Relaxed structures: C2/c Nb2O5(001) on P63mc BeO(11-20)

2 cells of Nb2O5(001) on 3 of BeO(11-20), with [010] along [1-100]; the film is strained by +2.6% and −4.3% in the plane and +1.1% along its normal. The learned potential PET-MAD placed the film on the substrate, for up to three pairs of terminations. DFT then relaxed up to 6 Å on each side of the interface, with the rest of the substrate held and the rest of the film rigid, and the same atoms of each slab alone.

The interface (72 Be, 28 Nb and 142 O atoms), relaxed in r2SCAN+rVV10:
242
Lattice="0 4.657 0 -13.0987 0 0 0 0 48" pbc="T T F"
O -10.342 0.756 6.647
O -5.976 0.756 6.647
O -1.61 0.756 6.647
O -12.526 3.904 6.648
O -8.159 3.904 6.648
O -3.793 3.904 6.648
Be -8.84 0.61 6.828
Be -4.474 0.61 6.828
Be -0.107 0.61 6.828
Be -11.024 4.052 6.829
Be -6.658 4.052 6.829
Be -2.291 4.052 6.829
O -12.561 1.551 7.943
Be -10.913 1.57 7.912
O -8.194 1.551 7.943
Be -6.546 1.57 7.912
O -3.828 1.551 7.943
Be -2.18 1.57 7.912
Be -13.096 3.09 7.911
O -10.378 3.108 7.942
Be -8.73 3.09 7.911
O -6.012 3.108 7.942
Be -4.364 3.09 7.911
O -1.646 3.108 7.942
O -10.383 0.781 9.301
Be -8.737 0.772 9.316
O -6.017 0.781 9.301
Be -4.371 0.772 9.316
O -1.651 0.781 9.301
Be -0.004 0.772 9.316
O -12.566 3.877 9.301
Be -10.92 3.886 9.317
O -8.2 3.877 9.301
Be -6.554 3.886 9.317
O -3.833 3.877 9.301
Be -2.188 3.886 9.317
O -12.566 1.552 10.638
Be -10.916 1.552 10.638
O -8.2 1.552 10.638
Be -6.549 1.552 10.638
O -3.833 1.552 10.638
Be -2.183 1.552 10.638
O -10.383 3.105 10.638
Be -8.733 3.105 10.638
O -6.016 3.105 10.638
Be -4.366 3.105 10.638
O -1.65 3.105 10.638
Be 0 3.105 10.638
O -10.383 0.776 11.983
Be -8.733 0.776 11.983
O -6.016 0.776 11.983
Be -4.366 0.776 11.983
O -1.65 0.776 11.983
Be 0 0.776 11.983
O -12.566 3.881 11.983
Be -10.916 3.881 11.983
O -8.2 3.881 11.983
Be -6.549 3.881 11.983
O -3.833 3.881 11.983
Be -2.183 3.881 11.983
O -12.566 1.552 13.327
Be -10.916 1.552 13.327
O -8.2 1.552 13.327
Be -6.549 1.552 13.327
O -3.833 1.552 13.327
Be -2.183 1.552 13.327
O -10.383 3.105 13.327
Be -8.733 3.105 13.327
O -6.016 3.105 13.327
Be -4.366 3.105 13.327
O -1.65 3.105 13.327
Be 0 3.105 13.327
O -10.383 0.776 14.671
Be -8.733 0.776 14.671
O -6.016 0.776 14.671
Be -4.366 0.776 14.671
O -1.65 0.776 14.671
Be 0 0.776 14.671
O -12.566 3.881 14.671
Be -10.916 3.881 14.671
O -8.2 3.881 14.671
Be -6.549 3.881 14.671
O -3.833 3.881 14.671
Be -2.183 3.881 14.671
O -12.566 1.552 16.016
Be -10.916 1.552 16.016
O -8.2 1.552 16.016
Be -6.549 1.552 16.016
O -3.833 1.552 16.016
Be -2.183 1.552 16.016
O -10.383 3.105 16.016
Be -8.733 3.105 16.016
O -6.016 3.105 16.016
Be -4.366 3.105 16.016
O -1.65 3.105 16.016
Be 0 3.105 16.016
O -10.387 0.775 17.354
Be -8.733 0.774 17.359
O -6.013 0.777 17.353
Be -4.368 0.78 17.362
O -1.652 0.777 17.363
Be -0.004 0.773 17.356
O -12.566 3.878 17.355
Be -10.916 3.881 17.358
O -8.2 3.88 17.357
Be -6.553 3.883 17.356
O -3.834 3.885 17.363
Be -2.184 3.881 17.367
O -12.575 1.543 18.701
O -8.2 1.545 18.683
Be -10.919 1.554 18.689
Be -6.559 1.556 18.69
O -3.833 1.561 18.711
Be -2.185 1.557 18.708
O -10.381 3.105 18.704
Be -8.73 3.093 18.703
O -6.018 3.11 18.7
Be -4.37 3.112 18.702
O -1.652 3.109 18.704
Be -0.005 3.094 18.688
Be -0.032 0.741 20.041
O -10.39 0.792 20.034
O -6.003 0.777 20.023
O -12.526 3.875 20.024
Be -10.887 3.906 20.044
Be -6.592 3.898 20.031
Be -8.721 0.77 20.08
Be -4.377 0.776 20.052
O -1.666 0.77 20.07
O -8.216 3.871 20.051
O -3.838 3.9 20.068
Be -2.166 3.878 20.109
O -8.142 1.527 21.32
Be -10.972 1.582 21.311
Be -6.593 1.575 21.32
Be -2.189 1.656 21.342
Be -13.077 3.078 21.277
Be -4.464 3.143 21.319
O -1.545 3.089 21.346
O -12.622 1.485 21.36
O -3.811 1.617 21.367
Be -8.703 2.975 21.37
O -10.331 3.106 21.401
O -6.101 3.126 21.37
O -10.583 0.904 22.678
O -5.816 0.881 22.672
O -12.35 3.303 22.813
O -4.194 3.513 22.858
O -2.029 1.184 23.043
O -8.446 3.597 22.957
Nb -10.511 3.946 23.394
Nb -6.606 3.985 23.4
Nb -4.014 1.745 23.478
Nb -0.215 1.704 23.475
O -12.42 0.405 24.43
O -5.819 2.558 24.411
O -9.678 0.439 24.894
O -3.123 2.782 24.92
O -6.968 0.226 24.979
O -0.537 2.684 24.981
O -4.324 0.607 25.197
O -10.912 2.945 25.208
Nb -9.943 1.596 26.236
Nb -6.41 1.681 26.171
O -8.119 2.394 26.229
Nb -12.956 4.062 26.196
O -1.578 0.103 26.281
Nb -3.398 3.95 26.281
O -11.672 0.747 26.909
O -5.126 3.064 26.893
O -9.078 0.202 27.469
O -2.522 2.533 27.474
O -6.177 0.688 27.683
O -12.744 3.025 27.674
O -3.641 0.101 28.276
O -10.19 2.43 28.276
O -0.761 0.89 28.948
Nb -12.064 1.545 28.901
O -7.311 3.219 28.948
Nb -5.514 3.874 28.901
Nb -2.571 1.55 28.971
Nb -9.12 3.878 28.971
O -10.95 0.099 29.587
O -4.401 2.427 29.587
O -8.402 0.73 30.127
O -1.853 3.058 30.127
O -5.444 0.146 30.45
O -11.993 2.475 30.45
O -2.896 0.778 30.994
O -9.445 3.107 30.994
Nb -4.725 1.654 31.61
O -6.533 2.306 31.634
Nb -11.274 3.982 31.61
O -13.082 4.635 31.634
Nb -8.334 1.657 31.677
Nb -1.784 3.985 31.677
O -10.2 0.775 32.303
O -3.651 3.103 32.303
O -7.632 0.153 32.824
O -1.083 2.481 32.824
O -4.732 0.722 33.167
O -11.282 3.051 33.167
O -2.163 0.101 33.687
O -8.713 2.43 33.687
Nb -10.586 1.545 34.313
Nb -4.037 3.874 34.313
O -12.383 0.89 34.36
Nb -1.093 1.55 34.382
O -5.833 3.219 34.36
Nb -7.643 3.878 34.382
O -9.473 0.099 34.998
O -2.924 2.427 34.998
O -6.925 0.73 35.538
O -0.375 3.058 35.538
O -3.978 0.17 35.855
O -10.527 2.498 35.855
O -1.434 0.787 36.404
O -7.983 3.115 36.404
Nb -6.929 1.669 37.061
Nb -3.294 1.662 37.072
O -5.082 2.326 37.128
Nb -9.843 3.99 37.072
Nb -0.379 3.997 37.061
O -11.632 4.655 37.128
O -8.717 0.752 37.711
O -2.168 3.08 37.711
O -6.072 0.157 38.159
O -12.621 2.486 38.159
O -3.24 0.723 38.649
O -9.789 3.052 38.649
O -0.686 0.116 39.084
O -7.235 2.445 39.084
Nb -12.867 1.609 39.68
Nb -6.317 3.937 39.68
Nb -9.137 1.652 39.97
Nb -2.588 3.981 39.97
O -11.054 1.167 40.225
O -4.505 3.495 40.225
O -7.673 0.297 40.468
O -1.123 2.626 40.468
O -2.393 0.285 41.354
O -8.942 2.614 41.354

The strained slab of C2/c Nb2O5(001) alone (28 Nb and 70 O atoms), relaxed in r2SCAN+rVV10:
98
Lattice="0 4.657 0 -13.0987 0 0 0 0 33.6" pbc="T T F"
O -10.789 0.303 7.117
O -4.239 2.631 7.117
O -5.478 0.298 8.006
O -12.028 2.627 8.006
O -2.107 1.193 8.245
O -8.656 3.521 8.245
Nb -4.027 1.655 8.484
Nb -10.576 3.984 8.484
Nb -0.291 1.612 8.781
Nb -6.841 3.941 8.781
O -12.474 0.11 9.38
O -5.925 2.438 9.38
O -9.925 0.741 9.804
O -3.375 3.07 9.804
O -7.083 0.161 10.307
O -0.533 2.49 10.307
O -4.445 0.769 10.767
O -10.994 3.097 10.767
O -1.514 0.031 11.321
O -8.063 2.36 11.321
Nb -9.854 1.681 11.375
Nb -6.231 1.68 11.399
Nb -12.78 4.009 11.399
Nb -3.305 4.01 11.375
O -11.728 0.807 12.048
O -5.179 3.136 12.048
O -9.173 0.189 12.576
O -2.623 2.517 12.576
O -6.248 0.76 12.95
O -12.797 3.089 12.95
O -3.66 0.111 13.428
O -10.209 2.44 13.428
O -0.781 0.901 14.101
Nb -12.083 1.556 14.054
Nb -2.59 1.56 14.123
O -7.33 3.229 14.101
Nb -9.139 3.888 14.123
Nb -5.534 3.884 14.054
O -10.97 0.109 14.739
O -4.42 2.438 14.739
O -8.421 0.74 15.279
O -1.872 3.069 15.279
O -5.463 0.157 15.602
O -12.013 2.485 15.602
O -2.915 0.788 16.146
O -9.465 3.117 16.146
Nb -8.353 1.667 16.83
Nb -4.744 1.665 16.762
O -6.552 2.317 16.787
Nb -11.293 3.993 16.762
Nb -1.804 3.996 16.83
O -0.003 4.645 16.787
O -10.22 0.785 17.455
O -3.671 3.113 17.455
O -7.652 0.163 17.977
O -1.103 2.492 17.977
O -4.752 0.733 18.32
O -11.301 3.061 18.32
O -2.183 0.111 18.84
O -8.732 2.44 18.84
O -12.402 0.901 19.512
Nb -10.606 1.556 19.465
Nb -1.113 1.56 19.535
O -5.853 3.229 19.512
Nb -7.662 3.888 19.535
Nb -4.056 3.884 19.465
O -9.492 0.109 20.151
O -2.943 2.438 20.151
O -6.944 0.74 20.69
O -0.395 3.069 20.69
O -3.997 0.18 21.008
O -10.546 2.509 21.008
O -1.454 0.797 21.556
O -8.003 3.126 21.556
Nb -6.948 1.679 22.214
Nb -3.313 1.672 22.224
Nb -9.862 4.001 22.224
Nb -0.399 4.008 22.214
O -11.651 0.008 22.28
O -5.102 2.337 22.28
O -8.737 0.762 22.863
O -2.188 3.091 22.863
O -6.092 0.168 23.311
O -12.641 2.496 23.311
O -3.259 0.734 23.801
O -9.809 3.062 23.801
O -0.705 0.127 24.236
O -7.255 2.455 24.236
Nb -12.886 1.619 24.833
Nb -6.337 3.948 24.833
Nb -9.157 1.663 25.122
Nb -2.608 3.991 25.122
O -11.073 1.177 25.378
O -4.524 3.506 25.378
O -7.692 0.308 25.62
O -1.143 2.636 25.62
O -2.412 0.296 26.507
O -8.961 2.624 26.507
